Relaxed structures from a DFT study of the aqueous cleavage of the Zr-N bond of Zr(OH)3-NH2 (a cluster model of the oxidised surface of a nitride of Zr) by HF2⁻; 3 further explicit waters

They can include metastable forms and fragments. Learned potentials proposed many of the starting structures.

The reactants' complex (2 F, 12 H, 1 N, 6 O and 1 Zr atoms, charge -1, singlet), relaxed in B3LYP-D4 in a continuum of water:
22
pbc="F F F"
O 0.299 -0.731 2.78
Zr -0.425 0.495 1.384
O 0.233 2.278 2.05
O -2.355 0.557 1.913
N -0.793 -1.504 0.132
F 1.908 -1.884 -0.692
F 0.831 1.636 -2.052
O 1.058 -0.88 -3.017
O -1.146 1.428 -0.578
O 1.466 0.413 0.149
H 0.357 -1.69 2.878
H 1.085 2.709 1.901
H -3.136 0.896 1.456
H -1.372 -1.364 -0.7
H 0.11 -1.886 -0.192
H -1.253 -2.227 0.691
H 0.958 0.062 -2.745
H 1.391 -1.32 -2.196
H -0.406 1.55 -1.279
H -1.917 1.051 -1.026
H 1.721 -0.532 -0.164
H 1.386 0.943 -0.693

The products' complex (2 F, 12 H, 1 N, 6 O and 1 Zr atoms, charge -1, singlet), relaxed in B3LYP-D4 in a continuum of water:
22
pbc="F F F"
O 0.403 -0.573 1.399
Zr 1.8 0.334 0.106
O 1.277 -1.136 -1.341
O 2.374 1.905 1.363
N -2.112 0.427 -0.786
F 3.227 -0.837 1.006
F 3.218 0.887 -1.278
O -1.149 -2.049 -1.792
O -2.114 -0.073 2.036
O 0.319 1.641 -0.605
H 0.669 -1.374 1.872
H 1.785 -1.161 -2.164
H 3.176 1.845 1.899
H -2.381 0.298 0.209
H -1.213 0.989 -0.793
H -1.913 -0.508 -1.204
H -0.201 -1.752 -1.615
H -1.3 -2.789 -1.185
H -2.132 0.715 2.598
H -1.14 -0.243 1.85
H -2.855 0.905 -1.304
H 0.262 2.548 -0.271

An intermediate (2 F, 12 H, 1 N, 6 O and 1 Zr atoms, charge -1, singlet), relaxed in B3LYP-D4 in a continuum of water:
22
pbc="F F F"
O -0.599 -3.118 0.242
Zr 0.021 -1.197 0.336
O 1.514 -1.439 1.684
O 1.103 -1.053 -1.336
N -1.298 -0.859 2.338
F -1.738 -0.513 -0.473
F 0.365 2.667 -1.226
O 1.826 1.221 -2.798
O -1.987 1.722 -2.031
O 0.319 1.073 0.696
H -0.297 -3.849 0.798
H 1.548 -1.347 2.644
H 1.408 -0.288 -1.872
H -2.3 -0.816 2.132
H -1.173 -1.606 3.027
H -1.062 0.016 2.813
H 2.752 1.473 -2.672
H 1.303 1.841 -2.212
H -1.127 2.142 -1.782
H -1.986 0.896 -1.506
H 0.346 1.738 -0.08
H 1.06 1.296 1.278

An intermediate (2 F, 12 H, 1 N, 6 O and 1 Zr atoms, charge -1, singlet), relaxed in B3LYP-D4 in a continuum of water:
22
pbc="F F F"
O 1.259 -0.405 2.07
Zr -0.074 -1.196 0.728
O 0.931 -0.688 -0.999
O -1.28 0.494 0.598
N -1.55 -2.297 -0.845
F -1.446 -1.93 2.045
F 0.791 -3.044 0.801
O -1.067 2.721 -0.851
O 1.578 1.943 -1.288
O 2.254 2.093 1.444
H 1.96 -0.928 2.483
H 0.832 -1.073 -1.88
H -2.04 0.597 1.189
H -1.978 -1.644 -1.506
H -1.065 -3.002 -1.408
H 1.907 1.209 1.715
H -1.639 2.625 -1.626
H -1.196 1.878 -0.324
H 0.677 2.335 -1.229
H 1.397 0.97 -1.221
H -2.319 -2.781 -0.373
H 2.069 2.12 0.478
